Relaxed structures from a DFT study of Ge on In's site in In3AlAs4 (P-43m)

They can include metastable forms and reference structures, such as a clean host or a free molecule. Learned potentials proposed many of the starting structures, and made any amorphous part.

A periodic cell (Al6As24GeIn17, charge +1), relaxed in r2SCAN+rVV10:
48
Lattice="-5.9727 -5.9727 5.9727 -5.9727 5.9727 5.9727 -5.9727 0 -11.9455" pbc="T T T"
As -7.343 1.536 -7.5
In -8.968 -2.952 -5.966
Al -5.928 0.05 -6.019
In -8.946 3.026 -5.975
Al -11.989 -5.923 -5.927
Al -11.909 -0.035 -5.942
As -7.372 -1.393 -4.598
As -10.494 1.435 -4.554
As -4.543 1.447 -4.532
As -10.573 -4.438 -4.445
As -13.313 -1.524 -4.445
Ge -11.945 -2.98 -2.985
In -14.927 -0.025 -2.951
In -8.957 -0.026 -3.022
In -2.984 0 -2.986
In -11.942 2.984 -2.986
In -5.981 2.99 -2.964
As -10.573 -1.524 -1.526
As -16.514 -1.39 -1.375
As -4.541 -1.44 -1.445
As -13.392 1.436 -1.419
As -7.426 1.403 -1.44
As -10.505 4.535 -1.433
In -8.957 -3.023 -0.024
Al -11.978 -0.036 -0.031
Al -5.982 -0.013 -0.012
In -8.951 2.975 0.005
As -7.418 -1.441 1.406
As -10.505 1.377 1.388
As -4.587 1.443 1.443
As -7.402 4.53 1.445
As -13.392 -1.407 1.457
In -2.979 0.037 2.943
In -11.916 2.987 2.924
In -5.958 -2.983 2.962
In -14.936 0.037 3.029
In -8.955 -0.018 2.989
In -5.994 2.99 3.047
As -7.398 -4.524 4.532
As -4.52 -1.409 4.518
As -13.328 1.443 4.529
As -10.496 -1.441 4.567
As -7.407 1.38 4.586
In -8.958 -3.022 5.998
Al -11.935 -0.014 5.986
In -8.965 2.978 5.968
As -10.487 1.402 7.412
As -7.408 4.533 7.407

A periodic cell (Al6As24GeIn17, charge -1), relaxed in r2SCAN+rVV10:
48
Lattice="-5.9727 -5.9727 5.9727 -5.9727 5.9727 5.9727 -5.9727 0 -11.9455" pbc="T T T"
In -8.925 -0.004 -8.967
As -10.497 -1.437 -7.41
As -7.344 1.428 -7.45
In -8.973 -3.026 -5.97
Al -5.992 -0.003 -5.98
In -8.912 2.961 -6.016
As -10.538 -4.609 -4.589
As -10.498 1.427 -4.566
As -13.328 -1.459 -4.543
As -7.417 -1.436 -4.547
As -4.543 1.416 -4.545
Ge -11.866 -2.99 -3
In -5.983 -2.967 -2.959
In -14.893 -0.031 -3.005
In -8.984 -0.019 -2.973
In -2.982 -0.014 -2.996
In -11.929 2.978 -3.004
In -5.967 2.977 -2.985
As -10.535 -1.389 -1.372
As -4.533 -1.426 -1.41
As -13.355 1.425 -1.438
As -7.4 1.418 -1.436
As -10.515 4.541 -1.434
In -8.979 -2.965 0.001
Al -11.926 0.021 0.032
Al -5.968 0.001 0.003
In -8.965 2.972 -0.01
As -13.363 -1.445 1.423
As -7.392 -1.429 1.434
As -4.51 1.413 1.4
As -7.4 4.53 1.411
As -10.524 1.457 1.458
In -5.95 2.96 2.949
In -5.95 -2.99 2.975
In -14.941 -0.013 2.955
In -8.959 0.003 2.982
As -7.386 -4.554 4.521
As -10.516 -1.429 4.539
As -13.403 1.427 4.546
As -7.383 1.421 4.532
As -4.524 4.508 4.508
Al -5.945 5.936 5.924
In -8.922 -2.976 5.962
Al -11.954 0.004 5.96
Al -5.973 -0.017 5.967
In -8.946 2.963 5.968
As -10.502 1.412 7.398
As -7.388 4.531 7.379

A periodic cell (Al6As24GeIn17, atomic moments summing to 0.5 μB), relaxed in r2SCAN+rVV10:
48
Lattice="-5.9727 -5.9727 5.9727 -5.9727 5.9727 5.9727 -5.9727 0 -11.9455" pbc="T T T"
As -7.347 1.478 -7.459
As -10.503 -1.421 -7.41
Al -11.957 -5.948 -5.952
In -8.974 -2.984 -5.961
Al -11.937 -0.023 -5.955
Al -5.957 0.024 -5.995
In -8.938 2.993 -5.988
As -7.395 -1.409 -4.571
As -10.507 1.435 -4.554
As -10.563 -4.501 -4.488
As -13.329 -1.482 -4.494
As -4.542 1.436 -4.539
Ge -11.939 -2.982 -2.985
In -14.917 -0.018 -2.975
In -8.975 -0.018 -2.999
In -2.987 -0.001 -2.985
In -11.943 2.986 -2.986
In -5.975 2.986 -2.976
As -10.562 -1.475 -1.468
As -16.494 -1.41 -1.403
As -4.541 -1.432 -1.426
As -13.379 1.431 -1.421
As -7.417 1.413 -1.438
As -10.508 4.543 -1.433
In -8.967 -2.991 -0.012
Al -11.953 -0.02 -0.011
Al -5.978 -0.002 -0.002
In -8.957 2.979 0
As -13.382 -1.426 1.44
As -7.408 -1.432 1.423
As -1.431 -1.432 1.433
As -10.517 1.411 1.413
As -4.553 1.434 1.429
As -7.404 4.538 1.432
In -5.961 -2.985 2.975
In -14.934 0.019 2.997
In -8.957 0 2.986
In -2.975 0.022 2.973
In -11.937 2.995 2.964
In -5.971 2.99 3.008
As -7.398 -4.534 4.537
As -13.361 1.438 4.542
As -10.507 -1.43 4.552
As -7.394 1.409 4.562
In -8.949 -2.991 5.984
Al -11.943 -0.003 5.977
In -8.956 2.979 5.971
As -10.497 1.414 7.407

A periodic cell (Al12As48GeIn35, charge +1), relaxed in r2SCAN+rVV10:
96
Lattice="5.9727 11.9455 5.9727 5.9727 5.9727 -11.9455 -5.9727 11.9455 -5.9727" pbc="T T T"
As 1.361 19.443 -16.396
In 2.978 17.938 -14.896
As 1.429 16.476 -13.376
As 4.523 25.297 -13.372
As 4.554 13.342 -13.347
Al 0.035 17.947 -11.976
In 2.985 20.875 -11.957
Al 5.933 6.003 -11.915
Al 0 11.941 -11.941
In 2.997 14.926 -11.937
Al 5.969 23.881 -11.947
As -1.419 16.522 -10.556
As 1.44 13.359 -10.509
As 4.548 16.496 -10.52
As 1.427 19.352 -10.51
As 4.528 22.458 -10.531
As 7.397 25.312 -10.518
As 4.605 10.43 -10.427
Ge 5.973 8.965 -8.959
In -0.005 14.945 -8.964
In 5.974 14.945 -8.959
In 2.991 17.919 -8.957
In 5.974 20.906 -8.96
In 2.982 23.887 -8.963
In 5.969 26.864 -8.961
In 2.988 11.937 -8.926
In 0.003 20.91 -8.949
As 4.605 7.499 -7.497
As 7.341 10.426 -7.493
As 1.395 10.527 -7.398
As -1.459 13.39 -7.388
As 4.543 13.387 -7.405
As 1.427 16.497 -7.401
As 7.401 16.497 -7.401
As 4.54 19.356 -7.402
As 1.429 22.467 -7.398
As 7.417 22.462 -7.387
As 4.543 25.312 -7.402
In 2.991 2.991 -5.982
In 2.989 9 -5.989
Al 5.938 11.916 -6.005
Al -0.021 11.959 -5.96
In 2.981 14.939 -5.969
In 8.948 14.925 -5.983
In -2.995 14.973 -5.956
Al 0.012 17.934 -5.969
Al 5.962 17.917 -5.982
In 2.982 20.909 -5.969
In 8.96 20.877 -5.962
As 1.444 7.41 -4.57
As 7.398 13.335 -4.583
As -1.455 10.531 -4.53
As 4.545 10.518 -4.537
As 1.428 13.375 -4.546
As -1.404 16.495 -4.543
As 4.544 16.493 -4.547
As 10.511 16.477 -4.544
As 1.426 19.365 -4.527
As 7.375 19.353 -4.545
As 4.533 22.473 -4.542
In -2.981 5.971 -2.989
In 2.998 5.987 -2.997
In 0.002 8.954 -2.98
In 2.989 11.96 -2.983
In 0.019 14.937 -2.982
In 5.987 14.925 -3.016
In 2.987 17.922 -2.988
In 8.963 17.938 -3.023
In -0.013 20.916 -2.961
In 5.949 20.91 -2.987
In 2.97 23.896 -2.982
As 1.431 4.549 -1.444
As 4.548 7.404 -1.426
As 1.435 10.518 -1.43
As -1.405 13.376 -1.427
As 4.559 13.385 -1.435
As 1.436 16.495 -1.425
As 7.422 16.502 -1.449
As 4.536 19.352 -1.425
As 1.412 22.496 -1.388
Al 0.036 5.947 0.027
In 2.998 8.968 -0.002
Al 0.015 11.942 0.006
Al 5.974 11.95 -0.002
In 2.996 14.936 -0.006
Al 5.98 17.92 -0.017
In 2.976 20.907 0.005
As 1.431 7.415 1.43
As 4.551 10.524 1.433
As 1.436 13.383 1.427
As 7.403 13.381 1.422
As 4.552 16.5 1.418
In 2.981 5.962 2.953
In 2.983 11.947 2.981
In 5.972 14.937 2.972
As 4.544 13.383 4.535

A periodic cell (Al6As24GeIn17, charge +1), relaxed in HSE06:
48
Lattice="-5.9727 -5.9727 5.9727 -5.9727 5.9727 5.9727 -5.9727 0 -11.9455" pbc="T T T"
As -7.343 1.536 -7.5
In -8.968 -2.952 -5.966
Al -5.928 0.05 -6.019
In -8.946 3.026 -5.975
Al -11.989 -5.923 -5.927
Al -11.909 -0.035 -5.942
As -7.372 -1.393 -4.598
As -10.494 1.435 -4.554
As -4.543 1.447 -4.532
As -10.573 -4.438 -4.445
As -13.313 -1.524 -4.445
Ge -11.945 -2.98 -2.985
In -14.927 -0.025 -2.951
In -8.957 -0.026 -3.022
In -2.984 0 -2.986
In -11.942 2.984 -2.986
In -5.981 2.99 -2.964
As -10.573 -1.524 -1.526
As -16.514 -1.39 -1.375
As -4.541 -1.44 -1.445
As -13.392 1.436 -1.419
As -7.426 1.403 -1.44
As -10.505 4.535 -1.433
In -8.957 -3.023 -0.024
Al -11.978 -0.036 -0.031
Al -5.982 -0.013 -0.012
In -8.951 2.975 0.005
As -7.418 -1.441 1.406
As -10.505 1.377 1.388
As -4.587 1.443 1.443
As -7.402 4.53 1.445
As -13.392 -1.407 1.457
In -2.979 0.037 2.943
In -11.916 2.987 2.924
In -5.958 -2.983 2.962
In -14.936 0.037 3.029
In -8.955 -0.018 2.989
In -5.994 2.99 3.047
As -7.398 -4.524 4.532
As -4.52 -1.409 4.518
As -13.328 1.443 4.529
As -10.496 -1.441 4.567
As -7.407 1.38 4.586
In -8.958 -3.022 5.998
Al -11.935 -0.014 5.986
In -8.965 2.978 5.968
As -10.487 1.402 7.412
As -7.408 4.533 7.407

A periodic cell (Al6As24GeIn17, net moment 1 μB), relaxed in HSE06:
48
Lattice="-5.9727 -5.9727 5.9727 -5.9727 5.9727 5.9727 -5.9727 0 -11.9455" pbc="T T T"
As -7.357 1.474 -7.452
As -10.505 -1.423 -7.41
Al -11.952 -5.954 -5.958
In -8.972 -2.983 -5.964
Al -11.94 -0.015 -5.961
Al -5.963 0.022 -5.987
In -8.942 2.993 -5.985
As -7.395 -1.419 -4.561
As -10.507 1.435 -4.55
As -10.555 -4.504 -4.497
As -13.335 -1.474 -4.5
As -4.54 1.438 -4.536
Ge -11.939 -2.982 -2.984
In -14.917 -0.016 -2.975
In -8.971 -0.018 -2.999
In -2.983 -0.002 -2.986
In -11.942 2.991 -2.987
In -5.977 2.986 -2.976
As -10.554 -1.466 -1.462
As -16.492 -1.419 -1.413
As -4.537 -1.432 -1.428
As -13.377 1.436 -1.424
As -7.415 1.415 -1.437
As -10.511 4.543 -1.429
In -8.968 -2.991 -0.011
Al -11.95 -0.011 -0.006
Al -5.974 -0.001 0
In -8.956 2.978 -0.002
As -13.381 -1.426 1.438
As -7.408 -1.433 1.423
As -10.512 1.419 1.421
As -4.544 1.435 1.431
As -7.404 4.537 1.431
In -5.962 -2.984 2.976
In -14.939 0.012 2.994
In -8.958 -0.005 2.987
In -2.974 0.013 2.975
In -11.938 2.991 2.973
In -5.973 2.987 3
As -7.397 -4.534 4.535
As -13.371 1.436 4.539
As -10.51 -1.433 4.552
As -7.401 1.416 4.554
In -8.946 -2.991 5.981
Al -11.945 0 5.976
In -8.958 2.978 5.972
As -10.499 1.417 7.41
As -7.404 4.54 7.402

A periodic cell (Al6As24GeIn17, charge -1), relaxed in HSE06:
48
Lattice="-5.9727 -5.9727 5.9727 -5.9727 5.9727 5.9727 -5.9727 0 -11.9455" pbc="T T T"
In -8.925 -0.004 -8.967
As -10.497 -1.437 -7.41
As -7.344 1.428 -7.45
In -8.973 -3.026 -5.97
Al -5.992 -0.003 -5.98
In -8.912 2.961 -6.016
As -10.538 -4.609 -4.589
As -10.498 1.427 -4.566
As -13.328 -1.459 -4.543
As -7.417 -1.436 -4.547
As -4.543 1.416 -4.545
Ge -11.866 -2.99 -3
In -5.983 -2.967 -2.959
In -14.893 -0.031 -3.005
In -8.984 -0.019 -2.973
In -2.982 -0.014 -2.996
In -11.929 2.978 -3.004
In -5.967 2.977 -2.985
As -10.535 -1.389 -1.372
As -4.533 -1.426 -1.41
As -13.355 1.425 -1.438
As -7.4 1.418 -1.436
As -10.515 4.541 -1.434
In -8.979 -2.965 0.001
Al -11.926 0.021 0.032
Al -5.968 0.001 0.003
In -8.965 2.972 -0.01
As -13.363 -1.445 1.423
As -7.392 -1.429 1.434
As -4.51 1.413 1.4
As -7.4 4.53 1.411
As -10.524 1.457 1.458
In -5.95 2.96 2.949
In -5.95 -2.99 2.975
In -14.941 -0.013 2.955
In -8.959 0.003 2.982
As -7.386 -4.554 4.521
As -10.516 -1.429 4.539
As -13.403 1.427 4.546
As -7.383 1.421 4.532
As -4.524 4.508 4.508
Al -5.945 5.936 5.924
In -8.922 -2.976 5.962
Al -11.954 0.004 5.96
Al -5.973 -0.017 5.967
In -8.946 2.963 5.968
As -10.502 1.412 7.398
As -7.388 4.531 7.379

A periodic cell (Al6As24GeIn17, charge +1), relaxed in DD-RSH-CAM:
48
Lattice="-5.9727 -5.9727 5.9727 -5.9727 5.9727 5.9727 -5.9727 0 -11.9455" pbc="T T T"
As -7.343 1.536 -7.5
In -8.968 -2.952 -5.966
Al -5.928 0.05 -6.019
In -8.946 3.026 -5.975
Al -11.989 -5.923 -5.927
Al -11.909 -0.035 -5.942
As -7.372 -1.393 -4.598
As -10.494 1.435 -4.554
As -4.543 1.447 -4.532
As -10.573 -4.438 -4.445
As -13.313 -1.524 -4.445
Ge -11.945 -2.98 -2.985
In -14.927 -0.025 -2.951
In -8.957 -0.026 -3.022
In -2.984 0 -2.986
In -11.942 2.984 -2.986
In -5.981 2.99 -2.964
As -10.573 -1.524 -1.526
As -16.514 -1.39 -1.375
As -4.541 -1.44 -1.445
As -13.392 1.436 -1.419
As -7.426 1.403 -1.44
As -10.505 4.535 -1.433
In -8.957 -3.023 -0.024
Al -11.978 -0.036 -0.031
Al -5.982 -0.013 -0.012
In -8.951 2.975 0.005
As -7.418 -1.441 1.406
As -10.505 1.377 1.388
As -4.587 1.443 1.443
As -7.402 4.53 1.445
As -13.392 -1.407 1.457
In -2.979 0.037 2.943
In -11.916 2.987 2.924
In -5.958 -2.983 2.962
In -14.936 0.037 3.029
In -8.955 -0.018 2.989
In -5.994 2.99 3.047
As -7.398 -4.524 4.532
As -4.52 -1.409 4.518
As -13.328 1.443 4.529
As -10.496 -1.441 4.567
As -7.407 1.38 4.586
In -8.958 -3.022 5.998
Al -11.935 -0.014 5.986
In -8.965 2.978 5.968
As -10.487 1.402 7.412
As -7.408 4.533 7.407

A periodic cell (Al6As24GeIn17, net moment 1 μB), relaxed in DD-RSH-CAM:
48
Lattice="-5.9727 -5.9727 5.9727 -5.9727 5.9727 5.9727 -5.9727 0 -11.9455" pbc="T T T"
As -7.347 1.478 -7.459
As -10.503 -1.421 -7.41
Al -11.957 -5.948 -5.952
In -8.974 -2.984 -5.961
Al -11.937 -0.023 -5.955
Al -5.957 0.024 -5.995
In -8.938 2.993 -5.988
As -7.395 -1.409 -4.571
As -10.507 1.435 -4.554
As -10.563 -4.501 -4.488
As -13.329 -1.482 -4.494
As -4.542 1.436 -4.539
Ge -11.939 -2.982 -2.985
In -14.917 -0.018 -2.975
In -8.975 -0.018 -2.999
In -2.987 -0.001 -2.985
In -11.943 2.986 -2.986
In -5.975 2.986 -2.976
As -10.562 -1.475 -1.468
As -16.494 -1.41 -1.403
As -4.541 -1.432 -1.426
As -13.379 1.431 -1.421
As -7.417 1.413 -1.438
As -10.508 4.543 -1.433
In -8.967 -2.991 -0.012
Al -11.953 -0.02 -0.011
Al -5.978 -0.002 -0.002
In -8.957 2.979 0
As -13.382 -1.426 1.44
As -7.408 -1.432 1.423
As -1.431 -1.432 1.433
As -10.517 1.411 1.413
As -4.553 1.434 1.429
As -7.404 4.538 1.432
In -5.961 -2.985 2.975
In -14.934 0.019 2.997
In -8.957 0 2.986
In -2.975 0.022 2.973
In -11.937 2.995 2.964
In -5.971 2.99 3.008
As -7.398 -4.534 4.537
As -13.361 1.438 4.542
As -10.507 -1.43 4.552
As -7.394 1.409 4.562
In -8.949 -2.991 5.984
Al -11.943 -0.003 5.977
In -8.956 2.979 5.971
As -10.497 1.414 7.407

A periodic cell (Al6As24GeIn17, charge -1), relaxed in DD-RSH-CAM:
48
Lattice="-5.9727 -5.9727 5.9727 -5.9727 5.9727 5.9727 -5.9727 0 -11.9455" pbc="T T T"
In -8.925 -0.004 -8.967
As -10.497 -1.437 -7.41
As -7.344 1.428 -7.45
In -8.973 -3.026 -5.97
Al -5.992 -0.003 -5.98
In -8.912 2.961 -6.016
As -10.538 -4.609 -4.589
As -10.498 1.427 -4.566
As -13.328 -1.459 -4.543
As -7.417 -1.436 -4.547
As -4.543 1.416 -4.545
Ge -11.866 -2.99 -3
In -5.983 -2.967 -2.959
In -14.893 -0.031 -3.005
In -8.984 -0.019 -2.973
In -2.982 -0.014 -2.996
In -11.929 2.978 -3.004
In -5.967 2.977 -2.985
As -10.535 -1.389 -1.372
As -4.533 -1.426 -1.41
As -13.355 1.425 -1.438
As -7.4 1.418 -1.436
As -10.515 4.541 -1.434
In -8.979 -2.965 0.001
Al -11.926 0.021 0.032
Al -5.968 0.001 0.003
In -8.965 2.972 -0.01
As -13.363 -1.445 1.423
As -7.392 -1.429 1.434
As -4.51 1.413 1.4
As -7.4 4.53 1.411
As -10.524 1.457 1.458
In -5.95 2.96 2.949
In -5.95 -2.99 2.975
In -14.941 -0.013 2.955
In -8.959 0.003 2.982
As -7.386 -4.554 4.521
As -10.516 -1.429 4.539
As -13.403 1.427 4.546
As -7.383 1.421 4.532
As -4.524 4.508 4.508
Al -5.945 5.936 5.924
In -8.922 -2.976 5.962
Al -11.954 0.004 5.96
Al -5.973 -0.017 5.967
In -8.946 2.963 5.968
As -10.502 1.412 7.398
As -7.388 4.531 7.379
